Relaxed crystal structures

TaVO5 (Pnma), relaxed in r2SCANh:
{"group": "Pnma", "cell": {"a": 11.864, "b": 5.534, "c": 6.955}, "sites": [["Ta", "4c", 0.0588, 0.25, 0.1571], ["V", "4c", 0.3457, 0.25, 0.9701], ["O", "4a", 0, 0, 0], ["O", "4c", 0.2049, 0.25, 0.028], ["O", "4c", 0.4234, 0.25, 0.1762], ["O", "8d", 0.1238, -0.0011, 0.342]]}

HfTa7V7WO40 (Cm), relaxed in r2SCANh:
{"group": "Cm", "cell": {"a": 13.932, "b": 11.099, "c": 11.879, "beta": 90.62}, "sites": [["Hf", "2a", 0.4861, 0, 0.3368], ["W", "2a", 0.6796, 0, 0.5607], ["Ta", "2a", 0.0794, 0, 0.0612], ["Ta", "2a", 0.5853, 0, 0.043], ["Ta", "2a", 0.1693, 0, 0.5598], ["Ta", "4b", 0.3278, 0.2449, 0.4342], ["Ta", "4b", 0.4223, 0.2499, 0.9411], ["V", "2a", 0.9817, 0, 0.3457], ["V", "2a", 0.2637, 0, 0.8473], ["V", "2a", 0.7688, 0, 0.8435], ["V", "4b", 0.2385, 0.2512, 0.1503], ["V", "4b", 0.0169, 0.2542, 0.6532], ["O", "2a", 0.0134, 0, 0.2051], ["O", "2a", 0.5345, 0, 0.1883], ["O", "2a", 0.2346, 0, 0.705], ["O", "2a", 0.7485, 0, 0.7004], ["O", "4b", 0.2521, 0.2685, 0.2946], ["O", "4b", 0.48, 0.2527, 0.7906], ["O", "2a", 0.0843, 0, 0.4253], ["O", "2a", 0.5926, 0, 0.4432], ["O", "2a", 0.1617, 0, 0.9248], ["O", "2a", 0.6596, 0, 0.9004], ["O", "4b", 0.346, 0.2401, 0.0825], ["O", "4b", 0.4174, 0.2386, 0.5668], ["O", "4b", 0.0013, 0.1254, 0.0001], ["O", "4b", 0.5048, 0.1249, -0.0113], ["O", "4b", 0.2467, 0.1259, 0.4978], ["O", "4b", 0.7502, 0.1214, 0.5072], ["O", "4b", 0.1726, 0.1263, 0.1247], ["O", "4b", 0.6826, 0.1272, 0.0984], ["O", "4b", 0.4063, 0.1382, 0.3547], ["O", "4b", 0.9157, 0.1209, 0.3772], ["O", "4b", 0.3274, 0.1243, 0.8782], ["O", "4b", 0.8278, 0.1254, 0.8828], ["O", "4b", 0.0784, 0.1277, 0.6228], ["O", "4b", 0.5875, 0.1241, 0.6339]]}

PaTa8V7O40 (Cm), relaxed in r2SCANh:
{"group": "Cm", "cell": {"a": 14.049, "b": 11.08, "c": 11.674, "beta": 89.59}, "sites": [["Pa", "2a", 0.4807, 0, 0.3744], ["Ta", "2a", 0.6941, 0, 0.5746], ["Ta", "2a", 0.0788, 0, 0.0571], ["Ta", "2a", 0.58, 0, 0.0556], ["Ta", "2a", 0.1693, 0, 0.5536], ["Ta", "4b", 0.3277, 0.2486, 0.4301], ["Ta", "4b", 0.422, 0.2488, 0.9413], ["V", "2a", 0.9854, 0, 0.3443], ["V", "2a", 0.2662, 0, 0.8434], ["V", "2a", 0.768, 0, 0.8608], ["V", "4b", 0.2348, 0.2501, 0.152], ["V", "4b", 0.02, 0.2617, 0.6462], ["O", "2a", 0.0064, 0, 0.1996], ["O", "2a", 0.5407, 0, 0.2105], ["O", "2a", 0.2303, 0, 0.7019], ["O", "2a", 0.7651, 0, 0.7163], ["O", "4b", 0.2476, 0.2755, 0.299], ["O", "4b", 0.473, 0.2515, 0.7827], ["O", "2a", 0.0921, 0, 0.4128], ["O", "2a", 0.6147, 0, 0.44], ["O", "2a", 0.1654, 0, 0.9248], ["O", "2a", 0.6547, 0, 0.908], ["O", "4b", 0.3423, 0.2369, 0.0843], ["O", "4b", 0.4352, 0.1995, 0.5444], ["O", "4b", 0.004, 0.127, -0.006], ["O", "4b", 0.5002, 0.124, -0.0012], ["O", "4b", 0.2518, 0.1226, 0.4946], ["O", "4b", 0.7699, 0.1279, 0.5206], ["O", "4b", 0.1684, 0.1256, 0.1289], ["O", "4b", 0.6796, 0.129, 0.0997], ["O", "4b", 0.3991, 0.1399, 0.328], ["O", "4b", 0.9232, 0.1236, 0.3796], ["O", "4b", 0.3295, 0.1238, 0.8732], ["O", "4b", 0.8255, 0.1265, 0.9004], ["O", "4b", 0.0752, 0.1309, 0.6109], ["O", "4b", 0.5993, 0.1255, 0.6451]]}

BiTa8V7O40 (Cm), relaxed in r2SCANh:
{"group": "Cm", "cell": {"a": 13.956, "b": 11.129, "c": 11.83, "beta": 90.5}, "sites": [["Bi", "2a", 0.4778, 0, 0.344], ["Ta", "2a", 0.6748, 0, 0.5717], ["Ta", "2a", 0.08, 0, 0.0604], ["Ta", "2a", 0.5845, 0, 0.0457], ["Ta", "2a", 0.1716, 0, 0.5574], ["Ta", "4b", 0.3233, 0.2543, 0.4381], ["Ta", "4b", 0.422, 0.25, 0.9433], ["V", "2a", 0.9828, 0, 0.3454], ["V", "2a", 0.265, 0, 0.8469], ["V", "2a", 0.7684, 0, 0.8494], ["V", "4b", 0.2374, 0.2512, 0.1512], ["V", "4b", 0.0159, 0.2517, 0.6532], ["O", "2a", 0.0131, 0, 0.2042], ["O", "2a", 0.5329, 0, 0.1924], ["O", "2a", 0.2349, 0, 0.7045], ["O", "2a", 0.7555, 0, 0.7058], ["O", "4b", 0.2509, 0.2706, 0.2954], ["O", "4b", 0.4761, 0.2577, 0.7895], ["O", "2a", 0.0862, 0, 0.4238], ["O", "2a", 0.5948, 0, 0.4364], ["O", "2a", 0.1629, 0, 0.9248], ["O", "2a", 0.6566, 0, 0.9025], ["O", "4b", 0.3453, 0.2404, 0.0839], ["O", "4b", 0.4205, 0.2333, 0.5618], ["O", "4b", 0.0024, 0.1258, 0], ["O", "4b", 0.5039, 0.1248, -0.0097], ["O", "4b", 0.2498, 0.124, 0.4964], ["O", "4b", 0.7521, 0.1253, 0.5098], ["O", "4b", 0.1725, 0.1261, 0.1259], ["O", "4b", 0.6811, 0.1275, 0.0993], ["O", "4b", 0.4022, 0.1458, 0.3384], ["O", "4b", 0.9173, 0.121, 0.377], ["O", "4b", 0.3284, 0.1241, 0.8779], ["O", "4b", 0.8261, 0.1252, 0.8903], ["O", "4b", 0.0787, 0.1275, 0.6213], ["O", "4b", 0.5865, 0.1254, 0.6402]]}

ZrTa7V7WO40 (P1), relaxed in r2SCANh:
{"group": "P1", "cell": {"a": 8.873, "b": 8.847, "c": 11.86, "alpha": 90.16, "beta": 90.61, "gamma": 76.91}, "sites": [["Zr", "1a", 0.4688, 0.5022, 0.3366], ["W", "1a", 0.6772, 0.6851, 0.5603], ["Ta", "1a", 0.0798, 0.0771, 0.0617], ["Ta", "1a", 0.5866, 0.5818, 0.0431], ["Ta", "1a", 0.1655, 0.1771, 0.5585], ["Ta", "1a", 0.0761, 0.5844, 0.4327], ["Ta", "1a", 0.5644, 0.092, 0.435], ["Ta", "1a", 0.1744, 0.671, 0.9407], ["Ta", "1a", 0.6735, 0.1708, 0.9404], ["V", "1a", 0.966, 0.9965, 0.3462], ["V", "1a", 0.2695, 0.2582, 0.8469], ["V", "1a", 0.7753, 0.763, 0.8434], ["V", "1a", 0.9918, 0.4836, 0.1507], ["V", "1a", 0.4944, 0.9813, 0.1506], ["V", "1a", 0.7561, 0.2799, 0.6533], ["V", "1a", 0.265, 0.7724, 0.6529], ["O", "1a", 0.0143, 0.0082, 0.206], ["O", "1a", 0.5431, 0.5179, 0.1876], ["O", "1a", 0.2282, 0.2436, 0.7046], ["O", "1a", 0.7433, 0.7576, 0.7005], ["O", "1a", 0.9806, 0.5241, 0.2942], ["O", "1a", 0.5186, 0.9887, 0.2951], ["O", "1a", 0.2326, 0.731, 0.7912], ["O", "1a", 0.7379, 0.2231, 0.7898], ["O", "1a", 0.0789, 0.0896, 0.4251], ["O", "1a", 0.591, 0.5971, 0.4429], ["O", "1a", 0.1612, 0.1625, 0.9253], ["O", "1a", 0.658, 0.6613, 0.9007], ["O", "1a", 0.1062, 0.5848, 0.0825], ["O", "1a", 0.5842, 0.1051, 0.0813], ["O", "1a", 0.176, 0.6629, 0.5663], ["O", "1a", 0.6507, 0.1858, 0.5662], ["O", "1a", 0.8723, 0.1461, 0.0071], ["O", "1a", 0.1065, 0.8784, -0.0061], ["O", "1a", 0.3765, 0.6501, 0.9982], ["O", "1a", 0.6088, 0.3829, 0.9783], ["O", "1a", 0.14, 0.3766, 0.4884], ["O", "1a", 0.3723, 0.1024, 0.5067], ["O", "1a", 0.6465, 0.8742, 0.4997], ["O", "1a", 0.8731, 0.6139, 0.515], ["O", "1a", 0.0646, 0.292, 0.1325], ["O", "1a", 0.303, 0.0255, 0.1194], ["O", "1a", 0.575, 0.8013, 0.1072], ["O", "1a", 0.8152, 0.5344, 0.0922], ["O", "1a", 0.2509, 0.5959, 0.3468], ["O", "1a", 0.4924, 0.2844, 0.3652], ["O", "1a", 0.7789, 0.0808, 0.3664], ["O", "1a", -0.0079, 0.8119, 0.3887], ["O", "1a", 0.2283, 0.4459, 0.8849], ["O", "1a", 0.4579, 0.1793, 0.8706], ["O", "1a", 0.7272, 0.9467, 0.8907], ["O", "1a", 0.9604, 0.6785, 0.8753], ["O", "1a", 0.9437, 0.2299, 0.6158], ["O", "1a", 0.1851, 0.9606, 0.6292], ["O", "1a", 0.4573, 0.7344, 0.6269], ["O", "1a", 0.6923, 0.4733, 0.6415]]}

Ta7V7MoO37(TeO3) (Cm), relaxed in r2SCANh:
{"group": "Cm", "cell": {"a": 13.955, "b": 11.045, "c": 11.798, "beta": 89.86}, "sites": [["Te", "2a", 0.3985, 0, 0.2597], ["Mo", "2a", 0.6726, 0, 0.5423], ["Ta", "2a", 0.0789, 0, 0.0601], ["Ta", "2a", 0.5813, 0, 0.0482], ["Ta", "2a", 0.1694, 0, 0.5601], ["Ta", "4b", 0.3318, 0.2459, 0.4412], ["Ta", "4b", 0.4202, 0.2522, 0.9409], ["V", "2a", 0.9843, 0, 0.347], ["V", "2a", 0.265, 0, 0.8463], ["V", "2a", 0.766, 0, 0.8422], ["V", "4b", 0.2346, 0.2517, 0.1547], ["V", "4b", 0.0193, 0.2567, 0.654], ["O", "2a", 0.0112, 0, 0.2056], ["O", "2a", 0.5211, 0, 0.2027], ["O", "2a", 0.2352, 0, 0.7046], ["O", "2a", 0.7474, 0, 0.7055], ["O", "4b", 0.2593, 0.2576, 0.297], ["O", "4b", 0.486, 0.2469, 0.7941], ["O", "2a", 0.088, 0, 0.4224], ["O", "2a", 0.6013, 0, 0.43], ["O", "2a", 0.1623, 0, 0.9252], ["O", "2a", 0.6564, 0, 0.91], ["O", "4b", 0.3408, 0.2414, 0.0827], ["O", "4b", 0.4179, 0.2368, 0.5719], ["O", "4b", 0.0007, 0.1253, 0.0006], ["O", "4b", 0.499, 0.1248, -0.0006], ["O", "4b", 0.2488, 0.1249, 0.4986], ["O", "4b", 0.7536, 0.1242, 0.5059], ["O", "4b", 0.1701, 0.1255, 0.1279], ["O", "4b", 0.6752, 0.1245, 0.1134], ["O", "4b", 0.414, 0.1253, 0.3626], ["O", "4b", 0.9201, 0.1242, 0.3788], ["O", "4b", 0.3286, 0.124, 0.8768], ["O", "4b", 0.8284, 0.1269, 0.8811], ["O", "4b", 0.0791, 0.128, 0.6229], ["O", "4b", 0.5882, 0.1224, 0.6286]]}

BiTa7V7ReO40 (Cm), relaxed in r2SCANh:
{"group": "Cm", "cell": {"a": 13.935, "b": 11.058, "c": 11.777, "beta": 90.51}, "sites": [["Bi", "2a", 0.3906, 0, 0.2258], ["Re", "2a", 0.6768, 0, 0.5474], ["Ta", "2a", 0.0788, 0, 0.062], ["Ta", "2a", 0.5844, 0, 0.0482], ["Ta", "2a", 0.1707, 0, 0.5594], ["Ta", "4b", 0.3362, 0.2372, 0.4338], ["Ta", "4b", 0.4209, 0.2513, 0.9408], ["V", "2a", 0.9817, 0, 0.3476], ["V", "2a", 0.2629, 0, 0.8482], ["V", "2a", 0.7657, 0, 0.8407], ["V", "4b", 0.2369, 0.2523, 0.1527], ["V", "4b", 0.0206, 0.2573, 0.6544], ["O", "2a", 0.0105, 0, 0.2064], ["O", "2a", 0.5336, 0, 0.1957], ["O", "2a", 0.2358, 0, 0.7053], ["O", "2a", 0.7481, 0, 0.6993], ["O", "4b", 0.2539, 0.2672, 0.296], ["O", "4b", 0.4834, 0.2485, 0.7933], ["O", "2a", 0.0855, 0, 0.4241], ["O", "2a", 0.5943, 0, 0.4427], ["O", "2a", 0.1598, 0, 0.9248], ["O", "2a", 0.6568, 0, 0.8997], ["O", "4b", 0.346, 0.2352, 0.0881], ["O", "4b", 0.42, 0.2347, 0.5692], ["O", "4b", 0.0006, 0.1257, 0.0023], ["O", "4b", 0.5006, 0.1241, -0.005], ["O", "4b", 0.247, 0.1264, 0.4986], ["O", "4b", 0.7501, 0.1207, 0.5059], ["O", "4b", 0.1723, 0.1246, 0.1287], ["O", "4b", 0.6829, 0.1258, 0.0985], ["O", "4b", 0.4064, 0.128, 0.3535], ["O", "4b", 0.9166, 0.1224, 0.3798], ["O", "4b", 0.3261, 0.1243, 0.8803], ["O", "4b", 0.8268, 0.1267, 0.8835], ["O", "4b", 0.0793, 0.1287, 0.6241], ["O", "4b", 0.5918, 0.122, 0.6333]]}

BiTa7V7ReO40 (P1), relaxed in r2SCANh:
{"group": "P1", "cell": {"a": 8.876, "b": 8.86, "c": 11.761, "alpha": 90.53, "beta": 90.51, "gamma": 76.8}, "sites": [["Bi", "1a", 0.388, 0.3924, 0.2257], ["Re", "1a", 0.6754, 0.6779, 0.5473], ["Ta", "1a", 0.0791, 0.0782, 0.0615], ["Ta", "1a", 0.5838, 0.5842, 0.0479], ["Ta", "1a", 0.1691, 0.1733, 0.56], ["Ta", "1a", 0.095, 0.5769, 0.431], ["Ta", "1a", 0.5698, 0.1024, 0.4361], ["Ta", "1a", 0.1698, 0.6714, 0.941], ["Ta", "1a", 0.6729, 0.1698, 0.9418], ["V", "1a", 0.976, 0.987, 0.3472], ["V", "1a", 0.2695, 0.2577, 0.8486], ["V", "1a", 0.7708, 0.7617, 0.8409], ["V", "1a", 0.9871, 0.4836, 0.1522], ["V", "1a", 0.4939, 0.9799, 0.1525], ["V", "1a", 0.7601, 0.2822, 0.6561], ["V", "1a", 0.274, 0.7671, 0.654], ["O", "1a", 0.014, 0.0074, 0.2062], ["O", "1a", 0.5385, 0.5284, 0.1955], ["O", "1a", 0.2307, 0.2448, 0.7057], ["O", "1a", 0.7453, 0.7529, 0.6995], ["O", "1a", 0.9776, 0.5242, 0.2947], ["O", "1a", 0.5153, 0.9945, 0.2966], ["O", "1a", 0.2365, 0.727, 0.7925], ["O", "1a", 0.7361, 0.2348, 0.7951], ["O", "1a", 0.0851, 0.0848, 0.425], ["O", "1a", 0.5909, 0.5966, 0.4425], ["O", "1a", 0.159, 0.1612, 0.9246], ["O", "1a", 0.6546, 0.6598, 0.9], ["O", "1a", 0.1085, 0.5828, 0.0883], ["O", "1a", 0.5796, 0.1115, 0.088], ["O", "1a", 0.1843, 0.6581, 0.5659], ["O", "1a", 0.6534, 0.1852, 0.5723], ["O", "1a", 0.8706, 0.147, 0.0101], ["O", "1a", 0.1052, 0.879, 0.9945], ["O", "1a", 0.3722, 0.6485, 0.0029], ["O", "1a", 0.601, 0.3808, 0.9877], ["O", "1a", 0.1293, 0.3726, 0.4921], ["O", "1a", 0.3745, 0.1114, 0.5054], ["O", "1a", 0.6383, 0.871, 0.5021], ["O", "1a", 0.8707, 0.6199, 0.5094], ["O", "1a", 0.0675, 0.2913, 0.1356], ["O", "1a", 0.3023, 0.0261, 0.1203], ["O", "1a", 0.5806, 0.8026, 0.1068], ["O", "1a", 0.8134, 0.5323, 0.0902], ["O", "1a", 0.2686, 0.5499, 0.3443], ["O", "1a", 0.5176, 0.2879, 0.3631], ["O", "1a", 0.7878, 0.0577, 0.3742], ["O", "1a", 1.019, 0.7996, 0.3837], ["O", "1a", 0.2275, 0.4443, 0.8893], ["O", "1a", 0.4568, 0.1782, 0.8733], ["O", "1a", 0.7214, 0.9493, 0.8898], ["O", "1a", 0.9585, 0.6795, 0.8776], ["O", "1a", 0.9472, 0.2203, 0.6214], ["O", "1a", 0.1969, 0.9557, 0.6296], ["O", "1a", 0.4657, 0.7258, 0.6302], ["O", "1a", 0.7021, 0.475, 0.6372]]}

BiTa7V7ReO40 (Cm), relaxed in r2SCANh:
{"group": "Cm", "cell": {"a": 13.923, "b": 11.065, "c": 13.742, "beta": 121.02}, "sites": [["Bi", "2a", 0.5039, 0, 0.2305], ["Re", "2a", 0.9489, 0, 0.5471], ["Ta", "2a", 0.1079, 0, 0.0595], ["Ta", "2a", 0.6102, 0, 0.0497], ["Ta", "2a", 0.4531, 0, 0.5608], ["Ta", "4b", 0.5531, 0.2387, 0.4341], ["Ta", "4b", 0.3912, 0.2489, 0.9409], ["V", "2a", 0.1556, 0, 0.3471], ["V", "2a", 0.688, 0, 0.8437], ["V", "2a", 0.185, 0, 0.8449], ["V", "4b", 0.3133, 0.2518, 0.1525], ["V", "4b", 0.3478, 0.2551, 0.6548], ["O", "2a", 0.1183, 0, 0.2077], ["O", "2a", 0.6281, 0, 0.1943], ["O", "2a", 0.6002, 0, 0.6984], ["O", "2a", 0.0869, 0, 0.7058], ["O", "4b", 0.4018, 0.2664, 0.2959], ["O", "4b", 0.8799, 0.2419, 0.7936], ["O", "2a", 0.2978, 0, 0.4292], ["O", "2a", 0.8158, 0, 0.4384], ["O", "2a", 0.1221, 0, 0.9243], ["O", "2a", 0.6056, 0, 0.8988], ["O", "4b", 0.3905, 0.2338, 0.0884], ["O", "4b", 0.7042, 0.2433, 0.5696], ["O", "4b", 0.0013, 0.126, 0.004], ["O", "4b", 0.4985, 0.1241, 0.9926], ["O", "4b", 0.4947, 0.1272, 0.4967], ["O", "4b", 0.0051, 0.1201, 0.5092], ["O", "4b", 0.2367, 0.125, 0.1278], ["O", "4b", 0.7323, 0.1253, 0.0985], ["O", "4b", 0.5864, 0.1284, 0.3569], ["O", "4b", 0.1032, 0.1219, 0.3761], ["O", "4b", 0.2658, 0.1252, 0.8773], ["O", "4b", 0.7687, 0.1258, 0.8872], ["O", "4b", 0.399, 0.1277, 0.6312], ["O", "4b", 0.9012, 0.1226, 0.6277]]}

BiTa7V7TcO40 (Cm), relaxed in r2SCANh:
{"group": "Cm", "cell": {"a": 13.913, "b": 11.081, "c": 13.762, "beta": 121.2}, "sites": [["Bi", "2a", 0.5036, 0, 0.2247], ["Tc", "2a", 0.954, 0, 0.5485], ["Ta", "2a", 0.1079, 0, 0.0606], ["Ta", "2a", 0.6111, 0, 0.0491], ["Ta", "2a", 0.453, 0, 0.5609], ["Ta", "4b", 0.5539, 0.2356, 0.4324], ["Ta", "4b", 0.3912, 0.2487, 0.9408], ["V", "2a", 0.1547, 0, 0.3473], ["V", "2a", 0.688, 0, 0.8437], ["V", "2a", 0.1841, 0, 0.8461], ["V", "4b", 0.3135, 0.2515, 0.1523], ["V", "4b", 0.3487, 0.2537, 0.6555], ["O", "2a", 0.1171, 0, 0.2077], ["O", "2a", 0.6325, 0, 0.1956], ["O", "2a", 0.6014, 0, 0.6983], ["O", "2a", 0.0868, 0, 0.7052], ["O", "4b", 0.4014, 0.267, 0.2959], ["O", "4b", 0.8792, 0.2449, 0.7947], ["O", "2a", 0.2973, 0, 0.4285], ["O", "2a", 0.8189, 0, 0.4496], ["O", "2a", 0.1202, 0, 0.924], ["O", "2a", 0.6046, 0, 0.8977], ["O", "4b", 0.3915, 0.2328, 0.0898], ["O", "4b", 0.704, 0.2419, 0.5678], ["O", "4b", 0.0012, 0.1263, 0.0045], ["O", "4b", 0.4986, 0.1234, 0.9943], ["O", "4b", 0.4949, 0.1269, 0.4956], ["O", "4b", 0.0052, 0.1198, 0.509], ["O", "4b", 0.2367, 0.1245, 0.128], ["O", "4b", 0.7325, 0.1258, 0.0969], ["O", "4b", 0.5853, 0.1272, 0.3534], ["O", "4b", 0.1025, 0.1219, 0.3763], ["O", "4b", 0.2649, 0.1248, 0.8794], ["O", "4b", 0.7687, 0.1258, 0.888], ["O", "4b", 0.3997, 0.1262, 0.6307], ["O", "4b", 0.904, 0.1267, 0.632]]}

Ta7V7MoPoO40 (Cm), relaxed in r2SCANh:
{"group": "Cm", "cell": {"a": 13.937, "b": 11.062, "c": 13.728, "beta": 120.81}, "sites": [["Po", "2a", 0.5166, 0, 0.25], ["Mo", "2a", 0.942, 0, 0.5411], ["Ta", "2a", 0.105, 0, 0.0554], ["Ta", "2a", 0.6094, 0, 0.0487], ["Ta", "2a", 0.4519, 0, 0.5604], ["Ta", "4b", 0.552, 0.247, 0.4402], ["Ta", "4b", 0.3901, 0.2475, 0.9404], ["V", "2a", 0.1563, 0, 0.3455], ["V", "2a", 0.688, 0, 0.8439], ["V", "2a", 0.1852, 0, 0.844], ["V", "4b", 0.3124, 0.2506, 0.1528], ["V", "4b", 0.3476, 0.2545, 0.6549], ["O", "2a", 0.1201, 0, 0.2072], ["O", "2a", 0.6227, 0, 0.1973], ["O", "2a", 0.5989, 0, 0.7], ["O", "2a", 0.0922, 0, 0.708], ["O", "4b", 0.4038, 0.2579, 0.2956], ["O", "4b", 0.8812, 0.2426, 0.7942], ["O", "2a", 0.299, 0, 0.4285], ["O", "2a", 0.8127, 0, 0.4301], ["O", "2a", 0.1189, 0, 0.9216], ["O", "2a", 0.6078, 0, 0.9037], ["O", "4b", 0.3884, 0.2351, 0.0872], ["O", "4b", 0.704, 0.2445, 0.5701], ["O", "4b", -0.0001, 0.1262, 0.0038], ["O", "4b", 0.4994, 0.1242, 0.9946], ["O", "4b", 0.4972, 0.1255, 0.497], ["O", "4b", 0.0043, 0.1235, 0.5048], ["O", "4b", 0.2355, 0.1244, 0.1255], ["O", "4b", 0.7323, 0.1243, 0.1059], ["O", "4b", 0.5927, 0.1289, 0.3614], ["O", "4b", 0.1039, 0.1231, 0.3735], ["O", "4b", 0.2668, 0.1264, 0.8777], ["O", "4b", 0.7684, 0.125, 0.8859], ["O", "4b", 0.3994, 0.1273, 0.6306], ["O", "4b", 0.8989, 0.1238, 0.6266]]}

Ta7V7WPoO40 (Cm), relaxed in r2SCANh:
{"group": "Cm", "cell": {"a": 13.936, "b": 11.063, "c": 13.722, "beta": 120.7}, "sites": [["Po", "2a", 0.5184, 0, 0.2568], ["W", "2a", 0.9381, 0, 0.5423], ["Ta", "2a", 0.1051, 0, 0.0552], ["Ta", "2a", 0.609, 0, 0.0505], ["Ta", "2a", 0.4525, 0, 0.5599], ["Ta", "4b", 0.5516, 0.25, 0.4416], ["Ta", "4b", 0.3902, 0.2477, 0.9407], ["V", "2a", 0.157, 0, 0.3455], ["V", "2a", 0.688, 0, 0.8443], ["V", "2a", 0.1856, 0, 0.8433], ["V", "4b", 0.3122, 0.2507, 0.1532], ["V", "4b", 0.3468, 0.2539, 0.6548], ["O", "2a", 0.1198, 0, 0.2068], ["O", "2a", 0.6188, 0, 0.1964], ["O", "2a", 0.5976, 0, 0.7006], ["O", "2a", 0.0916, 0, 0.7076], ["O", "4b", 0.4049, 0.2566, 0.2957], ["O", "4b", 0.8818, 0.2423, 0.7939], ["O", "2a", 0.2993, 0, 0.428], ["O", "2a", 0.8104, 0, 0.4246], ["O", "2a", 0.1204, 0, 0.9221], ["O", "2a", 0.6097, 0, 0.9061], ["O", "4b", 0.387, 0.2364, 0.0859], ["O", "4b", 0.704, 0.2465, 0.5724], ["O", "4b", -0.0001, 0.1261, 0.0031], ["O", "4b", 0.4993, 0.1246, 0.994], ["O", "4b", 0.4973, 0.1257, 0.4976], ["O", "4b", 0.0039, 0.1233, 0.5052], ["O", "4b", 0.2353, 0.1247, 0.1257], ["O", "4b", 0.7323, 0.1242, 0.1082], ["O", "4b", 0.5958, 0.1299, 0.3658], ["O", "4b", 0.1049, 0.1231, 0.3741], ["O", "4b", 0.267, 0.1264, 0.8764], ["O", "4b", 0.7683, 0.1249, 0.885], ["O", "4b", 0.3982, 0.1274, 0.6303], ["O", "4b", 0.8973, 0.1225, 0.6246]]}

Ta7V7MoPoO40 (Cm), relaxed in r2SCANh:
{"group": "Cm", "cell": {"a": 13.946, "b": 11.167, "c": 13.938, "beta": 121.07}, "sites": [["Mo", "2a", 0.645, 0, 0.3305], ["Po", "2a", 0.9612, 0, 0.5826], ["Ta", "2a", 0.1081, 0, 0.0604], ["Ta", "2a", 0.6085, 0, 0.0442], ["Ta", "2a", 0.4503, 0, 0.5572], ["Ta", "4b", 0.5478, 0.2534, 0.4439], ["Ta", "4b", 0.3931, 0.2484, 0.9484], ["V", "2a", 0.1537, 0, 0.3441], ["V", "2a", 0.6893, 0, 0.8418], ["V", "2a", 0.1941, 0, 0.8639], ["V", "4b", 0.3133, 0.2517, 0.1554], ["V", "4b", 0.3443, 0.238, 0.6644], ["O", "2a", 0.1191, 0, 0.2055], ["O", "2a", 0.6054, 0, 0.1886], ["O", "2a", 0.5962, 0, 0.701], ["O", "2a", 0.1214, 0, 0.7201], ["O", "4b", 0.4047, 0.2545, 0.297], ["O", "4b", 0.8634, 0.2729, 0.7968], ["O", "2a", 0.297, 0, 0.4267], ["O", "2a", 0.7896, 0, 0.4096], ["O", "2a", 0.1099, 0, 0.9185], ["O", "2a", 0.6148, 0, 0.9099], ["O", "4b", 0.3871, 0.2551, 0.0889], ["O", "4b", 0.7045, 0.2402, 0.5648], ["O", "4b", 0.0002, 0.1255, 0.0013], ["O", "4b", 0.5024, 0.126, 0.9983], ["O", "4b", 0.4985, 0.1246, 0.4981], ["O", "4b", 0.0112, 0.1277, 0.5092], ["O", "4b", 0.2341, 0.1261, 0.1197], ["O", "4b", 0.7318, 0.1239, 0.1179], ["O", "4b", 0.5937, 0.1284, 0.3609], ["O", "4b", 0.1027, 0.1228, 0.3715], ["O", "4b", 0.2724, 0.1244, 0.9079], ["O", "4b", 0.7687, 0.1238, 0.8801], ["O", "4b", 0.3953, 0.1194, 0.6296], ["O", "4b", 0.9165, 0.1436, 0.6684]]}
